Relaxed crystal structures

Ag3P2O7 (Imma), relaxed in r2SCAN:
{"group": "Imma", "cell": {"a": 8.686, "b": 14.099, "c": 5.568}, "sites": [["Ag", "4c", 0.25, 0.25, 0.25], ["Ag", "8f", 0.2075, 0, 0], ["P", "8h", 0, 0.1461, 0.6132], ["O", "4e", 0, 0.25, 0.7358], ["O", "8h", 0, 0.0754, 0.8156], ["O", "16j", 0.1473, 0.139, 0.4618]]}

MnCl2 (P-3m1), relaxed in r2SCAN:
{"group": "P-3m1", "cell": {"a": 3.684, "c": 6.088}, "sites": [["Mn", "1a", 0, 0, 0], ["Cl", "2d", "1/3", "2/3", 0.2278]]}

Mn2NbS6 (C2/m), relaxed in r2SCAN:
{"group": "C2/m", "cell": {"a": 15.244, "b": 3.364, "c": 7.415, "beta": 109.69}, "sites": [["Mn", "4i", 0.334, 0, 0.6697], ["Nb", "2a", 0, 0, 0], ["S", "4i", 0.1722, 0, 0.5523], ["S", "4i", 0.1719, 0, 0.1128], ["S", "4i", 0.5021, 0, 0.2451]]}

Mn2V3O8 (C2/m), relaxed in r2SCAN:
{"group": "C2/m", "cell": {"a": 10.564, "b": 5.807, "c": 4.824, "beta": 110.56}, "sites": [["Mn", "4i", 0.2727, 0, 0.8432], ["V", "2a", 0, 0, 0], ["V", "4h", 0, 0.2769, 0.5], ["O", "4i", 0.102, 0, 0.4049], ["O", "4i", 0.3921, 0, 0.5786], ["O", "8j", 0.1151, 0.2282, 0.8971]]}

Mn2V3O8 (P63mc), relaxed in r2SCAN:
{"group": "P6_3mc", "cell": {"a": 5.742, "c": 9.634}, "sites": [["Mn", "2b", "1/3", "2/3", 0.947], ["Mn", "2b", "1/3", "2/3", 0.5294], ["V", "6c", 0.1553, 0.8447, 0.2538], ["O", "2a", 0, 0, 0.3737], ["O", "2b", "1/3", "2/3", 0.1522], ["O", "6c", 0.4837, 0.5163, 0.3703], ["O", "6c", 0.1629, 0.8371, 0.65]]}

Gd2HgO4 (P-3m1), relaxed in r2SCAN:
{"group": "P-3m1", "cell": {"a": 3.75, "c": 9.499}, "sites": [["Gd", "2d", "1/3", "2/3", 0.3441], ["Hg", "1a", 0, 0, 0], ["O", "2c", 0, 0, 0.207], ["O", "2d", "1/3", "2/3", 0.5886]]}

Mn2NbS6 (C2/m), relaxed in r2SCAN:
{"group": "C2/m", "cell": {"a": 5.771, "b": 10, "c": 6.461, "beta": 106.89}, "sites": [["Nb", "2a", 0, 0, 0], ["Mn", "4g", 0, 0.3332, 0], ["S", "4i", 0.7234, 0, 0.2272], ["S", "8j", 0.2492, 0.1754, 0.2269]]}
